Relaxed structures from a DFT study of the (30-34) twin boundary in WC-type TaN

They can include metastable forms and reference structures, such as a clean host or a free molecule. Learned potentials proposed many of the starting structures, and made any amorphous part.

One form of the boundary (46 N and 46 Ta atoms), relaxed in r2SCAN:
92
Lattice="2.9365 0 0 0 13.3556 0 0 0 26.0246" pbc="T T T"
Ta 1.468 8.014 0.212
N 1.468 10.235 0.292
Ta 0 4.24 0.813
N 0 6.456 0.757
Ta 1.468 0.381 1.426
N 1.468 2.632 1.397
Ta 0 9.957 1.96
N 0 12.164 2.001
Ta 1.468 6.192 2.414
N 1.468 8.401 2.459
Ta 0 2.349 3.013
N 0 4.585 2.971
N 1.468 0.759 3.611
Ta 1.468 11.89 3.682
Ta 0 8.081 4.137
N 0 10.316 4.263
N 1.468 6.613 4.46
Ta 1.468 4.321 4.619
N 0 2.759 5.078
Ta 0 0.594 5.273
N 1.468 12.373 5.845
N 0 5.061 5.903
Ta 1.468 10.01 6.008
N 0 8.298 6.303
Ta 1.468 6.483 6.563
Ta 0 3.381 7.169
N 0 1.159 7.336
Ta 0 12.187 7.483
N 1.468 4.874 7.939
Ta 0 8.194 8.372
Ta 1.468 1.495 8.87
N 1.468 12.657 9.033
Ta 1.468 10.45 9.335
N 0 3.083 9.42
Ta 0 5.358 9.364
N 1.468 6.996 9.893
Ta 0 13.021 10.616
N 0 10.921 10.765
N 1.468 1.237 11.136
Ta 1.468 3.438 11.062
Ta 0 7.359 11.549
N 0 5.066 11.578
N 1.468 8.835 12.254
Ta 1.468 11.071 12.253
Ta 0 1.543 12.775
N 0 12.695 12.818
Ta 1.468 5.342 13.224
N 1.468 3.12 13.305
N 0 6.9 13.769
Ta 0 9.115 13.825
N 1.468 10.724 14.41
Ta 1.468 12.975 14.438
N 0 1.192 15.014
Ta 0 3.399 14.972
Ta 1.468 7.164 15.426
N 1.468 4.954 15.471
N 0 8.77 15.984
Ta 0 11.007 16.025
N 1.468 12.596 16.623
Ta 1.468 1.466 16.694
Ta 0 5.274 17.149
N 0 3.04 17.275
N 1.468 6.743 17.472
Ta 1.468 9.035 17.631
N 0 10.596 18.09
Ta 0 12.762 18.285
N 1.468 0.982 18.858
N 0 8.295 18.915
Ta 1.468 3.346 19.02
N 0 5.058 19.315
Ta 1.468 6.873 19.576
Ta 0 9.975 20.182
N 0 12.197 20.348
Ta 0 1.168 20.495
N 1.468 8.481 20.951
Ta 0 5.162 21.384
Ta 1.468 11.861 21.883
N 1.468 0.698 22.046
Ta 1.468 2.906 22.347
Ta 0 7.997 22.377
N 0 10.272 22.433
N 1.468 6.359 22.905
Ta 0 0.335 23.628
N 0 2.435 23.777
Ta 1.468 9.918 24.074
N 1.468 12.119 24.148
Ta 0 5.997 24.561
N 0 8.289 24.59
Ta 1.468 2.285 25.265
N 1.468 4.521 25.266
N 0 0.661 25.83
Ta 0 11.812 25.787

One form of the boundary (46 N and 46 Ta atoms), relaxed in r2SCAN:
92
Lattice="2.9365 0 0 0 13.3556 0 0 0 25.991" pbc="T T T"
Ta 1.468 7.95 0.205
N 1.468 10.172 0.264
N 0 6.376 0.744
Ta 0 4.121 0.842
N 1.468 2.531 1.431
Ta 1.468 0.288 1.455
Ta 0 9.89 1.932
N 0 12.087 2.011
Ta 1.468 6.085 2.389
N 1.468 8.315 2.419
N 0 4.503 2.978
Ta 0 2.25 3.056
N 1.468 0.678 3.695
Ta 1.468 11.824 3.703
Ta 0 7.967 4.067
N 0 10.237 4.184
N 1.468 6.444 4.436
Ta 1.468 4.214 4.601
N 0 2.778 5.085
Ta 0 0.526 5.414
Ta 1.468 9.867 5.829
N 1.468 12.224 5.993
N 0 8.274 6.163
Ta 1.468 6.374 6.495
Ta 0 3.482 7.113
N 0 1.355 7.309
Ta 0 11.776 7.648
N 1.468 4.916 7.891
N 1.468 10.185 8.009
Ta 0 8.183 8.226
Ta 1.468 1.576 8.827
N 1.468 12.776 8.913
Ta 0 5.452 9.323
N 0 3.179 9.407
N 1.468 7.203 9.849
Ta 1.468 9.477 10.122
Ta 0 13.047 10.515
N 0 10.926 10.749
Ta 1.468 3.512 11.012
N 1.468 1.288 11.074
N 0 5.14 11.536
Ta 0 7.395 11.561
N 1.468 8.952 12.212
Ta 1.468 11.217 12.277
Ta 0 1.603 12.723
N 0 12.781 12.798
Ta 1.468 5.405 13.2
N 1.468 3.184 13.26
N 0 6.98 13.74
Ta 0 9.235 13.837
N 1.468 10.825 14.426
Ta 1.468 13.068 14.451
Ta 0 3.466 14.927
N 0 1.268 15.006
N 1.468 5.041 15.414
Ta 1.468 7.271 15.384
N 0 8.853 15.974
Ta 0 11.106 16.052
Ta 1.468 1.531 16.698
N 1.468 12.677 16.691
Ta 0 5.388 17.063
N 0 3.119 17.18
N 1.468 6.911 17.431
Ta 1.468 9.142 17.597
N 0 10.578 18.081
Ta 0 12.83 18.409
Ta 1.468 3.489 18.825
N 1.468 1.131 18.988
N 0 5.082 19.158
Ta 1.468 6.982 19.491
Ta 0 9.874 20.108
N 0 12.001 20.304
Ta 0 1.58 20.644
N 1.468 8.44 20.886
N 1.468 3.171 21.004
Ta 0 5.173 21.221
Ta 1.468 11.78 21.822
N 1.468 0.579 21.909
Ta 0 7.904 22.318
N 0 10.177 22.402
N 1.468 6.153 22.845
Ta 1.468 3.879 23.118
Ta 0 0.309 23.51
N 0 2.43 23.744
Ta 1.468 9.844 24.007
N 1.468 12.067 24.069
N 0 8.216 24.531
Ta 0 5.961 24.557
N 1.468 4.404 25.208
Ta 1.468 2.139 25.272
Ta 0 11.752 25.718
N 0 0.575 25.793

One form of the boundary (44 N and 44 Ta atoms), relaxed in r2SCAN:
88
Lattice="2.9365 0 0 0 13.3556 0 0 0 25.1911" pbc="T T T"
N 2.202 1.681 0.243
Ta 2.202 12.82 0.246
N 0.734 11.238 0.835
Ta 0.734 8.986 0.931
Ta 2.202 5.163 1.485
N 2.202 7.396 1.521
Ta 0.734 1.393 1.919
N 0.734 3.594 1.992
N 2.202 13.176 2.432
Ta 2.202 10.939 2.469
N 0.734 9.348 3.106
Ta 0.734 7.137 3.158
Ta 2.202 3.308 3.658
N 2.202 5.553 3.712
N 0.734 1.719 4.127
Ta 0.734 12.839 4.072
N 2.202 11.308 4.53
Ta 2.202 9.14 4.758
N 0.734 7.619 5.329
Ta 0.734 5.309 5.387
Ta 2.202 1.358 5.795
N 2.202 3.653 5.824
N 0.734 13.183 6.185
Ta 2.202 11.678 6.528
N 2.202 9.601 6.889
Ta 2.202 7.379 7.057
Ta 0.734 3.162 7.459
N 2.202 4.329 8.366
Ta 0.734 10.037 8.423
N 0.734 7.84 8.572
N 2.202 11.79 8.88
Ta 2.202 0.753 8.98
N 0.734 2.323 9.627
Ta 0.734 4.581 9.796
Ta 2.202 8.144 10.131
N 2.202 6.033 10.437
Ta 0.734 12.041 10.561
N 0.734 9.792 10.663
N 2.202 0.275 11.155
Ta 2.202 2.523 11.269
N 0.734 4.092 11.905
Ta 0.734 6.335 11.959
Ta 2.202 10.1 12.309
N 2.202 7.915 12.434
Ta 0.734 0.536 12.841
N 0.734 11.675 12.839
N 2.202 2.118 13.431
Ta 2.202 4.37 13.526
N 0.734 5.959 14.117
Ta 0.734 8.193 14.081
Ta 2.202 11.963 14.514
N 2.202 9.762 14.588
N 0.734 0.18 15.027
Ta 0.734 2.417 15.065
N 2.202 4.007 15.701
Ta 2.202 6.218 15.753
N 0.734 7.803 16.308
Ta 0.734 10.047 16.253
Ta 2.202 0.517 16.667
N 2.202 11.636 16.723
N 0.734 2.048 17.125
Ta 0.734 4.216 17.353
N 2.202 5.737 17.924
Ta 2.202 8.046 17.982
N 0.734 9.702 18.42
Ta 0.734 11.998 18.39
N 2.202 0.172 18.781
Ta 0.734 1.678 19.123
N 0.734 3.755 19.485
Ta 0.734 5.976 19.653
Ta 2.202 10.194 20.054
Ta 2.202 3.319 21.019
N 0.734 9.026 20.961
N 2.202 5.516 21.168
N 0.734 1.565 21.476
Ta 0.734 12.603 21.576
N 2.202 11.033 22.222
Ta 2.202 8.774 22.392
Ta 0.734 5.212 22.726
N 0.734 7.323 23.033
Ta 2.202 1.314 23.157
N 2.202 3.564 23.259
N 0.734 13.081 23.751
Ta 0.734 10.832 23.865
N 2.202 9.263 24.5
Ta 2.202 7.021 24.554
Ta 0.734 3.256 24.904
N 0.734 5.44 25.029

One form of the boundary (86 N and 86 Ta atoms), relaxed in r2SCAN:
172
Lattice="5.873 0 0 2.9365 13.3556 0 0 0 24.8343" pbc="T T T"
Ta 3.669 6.151 0.249
Ta 6.609 6.153 0.252
N 3.669 8.376 0.262
N 6.607 8.376 0.261
N 2.201 4.572 0.815
N 5.14 4.573 0.817
Ta 2.202 2.335 0.886
Ta 5.14 2.333 0.886
N 3.673 0.748 1.488
N 0.731 0.75 1.476
Ta 3.669 11.884 1.456
Ta 6.607 11.878 1.463
Ta 2.202 8.089 1.923
Ta 5.14 8.09 1.922
N 5.14 10.307 1.976
N 8.073 10.307 1.971
Ta 3.671 4.283 2.448
Ta 6.608 4.281 2.448
N 3.669 6.516 2.44
N 6.611 6.514 2.441
Ta 2.2 0.497 3.127
Ta 5.138 0.482 3.138
N 2.202 2.708 3.059
N 5.139 2.703 3.06
Ta 3.674 10.01 3.615
Ta 6.603 10.009 3.643
N 3.657 12.258 3.69
N 6.615 12.255 3.704
Ta 2.203 6.167 4.075
Ta 5.145 6.172 4.073
N 2.205 8.442 4.147
N 5.144 8.425 4.101
N 3.671 4.688 4.511
N 6.609 4.683 4.514
Ta 0.727 2.52 4.717
Ta 3.676 2.539 4.722
N 2.205 0.998 5.289
N 5.133 0.977 5.305
Ta 5.132 12.002 5.345
Ta 8.062 11.912 5.415
N 3.727 10.37 5.677
Ta 3.695 8.133 5.811
Ta 6.616 8.091 5.799
N 6.51 10.376 5.789
Ta 3.677 5.289 6.537
Ta 6.596 5.283 6.538
N 0.737 3.021 6.77
N 3.671 3.066 6.76
Ta 0.737 0.738 6.974
Ta 3.669 0.762 6.959
N 5.141 6.978 7.194
N 2.211 7.077 7.167
Ta 5.081 9.818 7.33
N 3.755 11.126 8.106
Ta 2.204 3.41 8.281
Ta 5.138 3.416 8.284
N 2.201 1.212 8.429
N 5.141 1.239 8.425
N 3.671 5.062 8.806
N 6.61 5.064 8.803
Ta 3.669 7.379 8.783
Ta 6.627 7.39 8.776
N 5.137 8.971 9.389
Ta 8.121 11.131 9.422
N 2.212 8.951 9.481
Ta 5.141 11.25 9.581
Ta 0.733 1.47 9.97
Ta 3.671 1.473 9.961
N 3.661 12.682 10.222
N 6.626 12.662 10.151
Ta 2.202 5.355 10.439
Ta 5.14 5.356 10.439
N 2.202 3.107 10.506
N 5.14 3.108 10.507
N 3.673 6.941 11.006
N 6.607 6.939 11.006
Ta 3.664 9.174 11.061
Ta 6.612 9.176 11.051
N 8.076 10.742 11.643
N 5.14 10.744 11.689
Ta 5.145 12.975 11.728
Ta 8.073 12.958 11.697
Ta 3.671 3.399 12.143
Ta 6.609 3.399 12.146
N 0.733 1.197 12.231
N 3.675 1.196 12.227
N 2.202 4.98 12.678
N 5.14 4.98 12.679
Ta 2.201 7.203 12.669
Ta 5.14 7.204 12.666
N 3.67 8.782 13.235
N 6.608 8.784 13.232
Ta 3.669 11.022 13.303
Ta 6.607 11.021 13.303
Ta 2.203 1.478 13.88
Ta 5.141 1.472 13.873
N 5.137 12.608 13.905
N 8.079 12.606 13.894
Ta 3.669 5.265 14.339
Ta 6.608 5.267 14.34
N 0.736 3.048 14.388
N 3.669 3.049 14.394
N 2.198 6.842 14.858
N 5.141 6.84 14.857
Ta 2.201 9.075 14.865
Ta 5.139 9.073 14.865
N 6.608 10.648 15.476
N 3.671 10.652 15.477
Ta 6.61 12.859 15.544
Ta 3.671 12.874 15.555
Ta 5.136 3.345 16.032
N 2.195 1.101 16.121
N 5.152 1.098 16.107
Ta 2.207 3.346 16.06
N 3.666 4.931 16.518
Ta 3.664 7.183 16.49
Ta 6.606 7.189 16.492
N 6.605 4.914 16.564
N 2.201 8.673 16.932
N 5.138 8.667 16.929
Ta 5.133 10.816 17.139
Ta 8.083 10.836 17.135
N 3.676 12.378 17.722
N 6.604 12.358 17.706
Ta 0.747 1.444 17.833
Ta 3.677 1.354 17.763
N 5.083 2.986 18.094
N 2.3 2.98 18.206
Ta 5.115 5.223 18.228
Ta 2.194 5.265 18.216
Ta 2.213 8.073 18.955
Ta 5.132 8.066 18.954
N 5.139 10.29 19.177
N 8.073 10.335 19.187
Ta 5.14 12.594 19.376
Ta 8.072 12.618 19.391
N 6.598 6.279 19.584
N 3.669 6.378 19.611
Ta 3.728 3.537 19.747
N 5.055 2.23 20.523
Ta 3.671 9.939 20.701
Ta 6.606 9.945 20.698
N 3.669 12.117 20.842
N 6.609 12.143 20.846
Ta 2.182 5.965 21.194
Ta 5.141 5.977 21.2
N 2.2 8.291 21.22
N 5.139 8.293 21.223
Ta 0.689 2.224 21.839
N 3.672 4.384 21.806
N 6.597 4.405 21.898
Ta 3.669 2.106 21.998
Ta 5.138 11.883 22.378
Ta 8.077 11.886 22.387
N 2.183 0.694 22.568
N 5.148 0.674 22.64
Ta 3.669 8 22.856
Ta 6.608 8.001 22.856
N 3.669 10.248 22.925
N 6.607 10.249 22.923
N 2.202 6.417 23.423
N 5.137 6.415 23.423
Ta 2.197 4.18 23.468
Ta 5.145 4.182 23.478
Ta 0.736 0.398 24.114
Ta 3.665 0.381 24.145
N 0.733 2.614 24.06
N 3.669 2.611 24.106
Ta 2.201 9.956 24.564
Ta 5.138 9.957 24.561
N 5.135 12.159 24.644
N 8.077 12.158 24.649

One form of the boundary (42 N and 42 Ta atoms), relaxed in r2SCAN:
84
Lattice="2.9365 0 0 0 13.3556 0 0 0 24.1051" pbc="T T T"
Ta 0 6.253 0.276
N 0 8.532 0.268
Ta 1.468 2.494 0.928
N 1.468 4.7 0.869
N 0 0.921 1.429
Ta 0 12.07 1.401
Ta 1.468 8.283 1.886
N 1.468 10.497 1.95
N 0 6.7 2.382
Ta 0 4.404 2.57
Ta 1.468 0.603 3.093
N 1.468 2.841 3.178
Ta 0 10.218 3.623
N 0 12.4 3.64
Ta 1.468 6.448 3.955
N 1.468 8.649 4.074
N 0 5.013 4.669
Ta 0 2.412 4.915
N 1.468 0.94 5.122
Ta 1.468 12.123 5.408
Ta 0 8.182 5.726
N 0 10.448 5.852
N 1.468 3.201 6.352
Ta 1.468 5.276 6.393
N 0 6.69 7.102
Ta 1.468 10.052 7.531
Ta 0 3.301 7.936
N 0 1.231 8.048
Ta 0 12.646 8.145
Ta 1.468 7.169 8.528
N 1.468 4.901 8.57
N 0 8.836 9.035
Ta 1.468 1.393 9.614
N 1.468 12.553 9.64
N 0 2.968 10.173
Ta 0 5.196 10.161
N 1.468 6.837 10.696
Ta 1.468 9.106 10.716
Ta 0 12.725 11.235
N 0 10.564 11.4
N 1.468 0.995 11.809
Ta 1.468 3.224 11.795
N 0 4.823 12.321
Ta 0 7.103 12.329
N 1.468 8.656 12.922
Ta 1.468 10.861 12.98
Ta 0 1.286 13.453
N 0 12.435 13.481
Ta 1.468 5.073 13.938
N 1.468 2.859 14.003
N 0 6.655 14.434
Ta 0 8.952 14.622
Ta 1.468 12.753 15.146
N 1.468 10.515 15.231
N 0 0.955 15.692
Ta 0 3.137 15.676
Ta 1.468 6.907 16.007
N 1.468 4.707 16.127
N 0 8.343 16.721
Ta 0 10.944 16.967
N 1.468 12.416 17.174
Ta 1.468 1.233 17.46
Ta 0 5.174 17.778
N 0 2.907 17.905
Ta 1.468 8.08 18.445
N 1.468 10.155 18.404
N 0 6.666 19.155
Ta 1.468 3.304 19.583
Ta 0 10.055 19.989
N 0 12.124 20.101
Ta 0 0.71 20.198
Ta 1.468 6.186 20.581
N 1.468 8.455 20.623
N 0 4.52 21.088
N 1.468 0.802 21.693
Ta 1.468 11.962 21.666
Ta 0 8.16 22.213
N 0 10.388 22.226
N 1.468 6.518 22.749
Ta 1.468 4.25 22.768
Ta 0 0.631 23.288
N 0 2.791 23.452
Ta 1.468 10.132 23.847
N 1.468 12.361 23.862

The cleaved cell (46 N and 46 Ta atoms, net moment 1.3 μB), relaxed in r2SCAN:
92
Lattice="2.9365 0 0 0 13.3556 0 0 0 39.0246" pbc="T T F"
N 0.001 5.148 6.789
N 1.469 11.809 7.153
N 0.001 8.099 7.348
Ta 1.469 6.433 7.531
Ta 1.469 9.744 7.511
Ta 0.001 3.644 8.127
N 0.001 1.431 8.213
Ta 0.001 12.676 8.182
N 1.469 4.953 8.977
Ta 0.001 8.072 9.571
Ta 1.469 1.62 9.768
N 1.469 12.77 9.845
Ta 1.469 10.573 10.13
N 0.001 3.14 10.416
Ta 0.001 5.362 10.429
N 1.469 6.971 10.965
Ta 0.001 13.058 11.499
N 0.001 10.938 11.61
N 1.469 1.253 12.066
Ta 1.469 3.44 12.062
N 0.001 5.056 12.603
Ta 0.001 7.344 12.59
Ta 1.469 11.069 13.132
N 1.469 8.842 13.239
Ta 0.001 1.528 13.721
N 0.001 12.678 13.718
Ta 1.469 5.329 14.235
N 1.469 3.104 14.281
N 0.001 6.901 14.775
Ta 0.001 9.132 14.79
N 1.469 10.733 15.339
Ta 1.469 12.959 15.364
Ta 0.001 3.381 15.945
N 0.001 1.174 15.956
Ta 1.469 7.169 16.408
N 1.469 4.944 16.455
N 0.001 8.778 16.949
Ta 0.001 11.011 16.972
Ta 1.469 1.448 17.644
N 1.469 12.592 17.564
Ta 0.001 5.266 18.124
N 0.001 3.025 18.234
N 1.469 6.739 18.447
Ta 1.469 9.044 18.595
N 0.001 10.603 19.045
Ta 0.001 12.756 19.237
N 1.469 0.975 19.814
N 0.001 8.299 19.878
Ta 1.469 3.33 19.977
N 0.001 5.045 20.281
Ta 1.469 6.872 20.539
Ta 0.001 9.976 21.144
N 0.001 12.202 21.306
Ta 0.001 1.164 21.454
N 1.469 8.478 21.912
Ta 0.001 5.148 22.343
Ta 1.469 11.863 22.842
N 1.469 0.705 23.008
Ta 1.469 2.899 23.328
Ta 0.001 7.988 23.334
N 0.001 10.272 23.388
N 1.469 6.343 23.861
Ta 0.001 0.333 24.596
N 0.001 2.432 24.754
Ta 1.469 9.913 25.028
N 1.469 12.119 25.105
Ta 0.001 5.983 25.524
N 0.001 8.278 25.538
Ta 1.469 2.281 26.244
N 1.469 4.514 26.24
Ta 0.001 11.81 26.745
N 0.001 0.661 26.81
Ta 1.469 7.989 27.182
N 1.469 10.23 27.245
N 0.001 6.444 27.749
Ta 0.001 4.246 27.816
Ta 1.469 0.371 28.439
N 1.469 2.648 28.387
Ta 0.001 9.94 28.901
N 0.001 12.159 28.988
Ta 1.469 6.187 29.437
N 1.469 8.374 29.399
Ta 0.001 2.383 30.004
N 0.001 4.606 30.015
N 1.469 0.794 30.592
Ta 1.469 11.777 30.691
N 0.001 10.276 30.993
Ta 0.001 8.04 31.063
N 1.469 6.683 31.537
Ta 1.469 4.269 31.637
N 0.001 2.834 32.094
Ta 0.001 0.729 32.235

The cleaved cell (46 N and 46 Ta atoms, net moment 1.3 μB), relaxed in r2SCAN:
92
Lattice="2.9365 0 0 0 13.3556 0 0 0 39.0246" pbc="T T F"
N 2.921 5.662 6.849
N 1.453 2.767 6.863
Ta 2.921 1.238 7.072
N 1.453 13.146 7.372
Ta 2.921 4.015 7.757
N 2.921 8.262 7.774
Ta 1.453 6.709 7.916
Ta 1.453 9.74 8.113
Ta 2.921 12.325 8.717
N 2.921 1.555 8.953
N 1.453 4.789 9.145
Ta 2.921 8.021 10.081
Ta 1.453 1.637 10.431
N 1.453 12.808 10.36
Ta 2.921 5.196 10.734
Ta 1.453 10.512 10.679
N 2.921 3.107 11.094
N 1.453 6.844 11.355
Ta 2.921 13.031 12.033
N 2.921 10.921 12.141
N 1.453 1.223 12.628
Ta 1.453 3.435 12.619
Ta 2.921 7.264 13.023
N 2.921 5.04 13.076
N 1.453 8.78 13.713
Ta 1.453 11.032 13.654
N 2.921 12.645 14.247
Ta 2.921 1.496 14.265
Ta 1.453 5.307 14.733
N 1.453 3.081 14.814
N 2.921 6.863 15.267
Ta 2.921 9.078 15.266
N 1.453 10.684 15.843
Ta 1.453 12.918 15.885
N 2.921 1.14 16.484
Ta 2.921 3.355 16.464
Ta 1.453 7.133 16.905
N 1.453 4.914 16.966
N 2.921 8.737 17.444
Ta 2.921 10.962 17.475
N 1.453 12.548 18.077
Ta 1.453 1.412 18.159
Ta 2.921 5.235 18.632
N 2.921 2.993 18.75
N 1.453 6.707 18.95
Ta 1.453 8.999 19.097
N 2.921 10.558 19.55
Ta 2.921 12.714 19.744
N 1.453 0.936 20.324
N 2.921 8.259 20.384
Ta 1.453 3.297 20.486
N 2.921 5.012 20.791
Ta 1.453 6.831 21.046
Ta 2.921 9.933 21.649
N 2.921 12.166 21.812
Ta 2.921 1.134 21.958
N 1.453 8.434 22.42
Ta 2.921 5.109 22.855
Ta 1.453 11.831 23.341
N 1.453 0.68 23.511
Ta 1.453 2.867 23.846
Ta 2.921 7.938 23.844
N 2.921 10.237 23.885
N 1.453 6.29 24.379
Ta 2.921 0.314 25.096
N 2.921 2.412 25.274
Ta 1.453 9.876 25.52
N 1.453 12.092 25.592
N 2.921 8.237 26.039
Ta 2.921 5.926 26.053
Ta 1.453 2.253 26.775
N 1.453 4.466 26.798
Ta 2.921 11.785 27.219
N 2.921 0.643 27.304
Ta 1.453 7.953 27.677
N 1.453 10.196 27.723
N 2.921 6.407 28.248
Ta 2.921 4.178 28.386
Ta 1.453 0.362 28.933
N 1.453 2.595 28.982
Ta 2.921 9.917 29.374
N 2.921 12.126 29.419
Ta 1.453 6.166 29.922
N 1.453 8.358 29.909
N 2.921 4.586 30.534
Ta 2.921 2.222 30.682
N 1.453 0.721 31.002
Ta 1.453 11.758 31.052
N 2.921 10.363 31.484
Ta 2.921 8.042 31.555
N 1.453 6.628 32.015
Ta 1.453 4.522 32.175
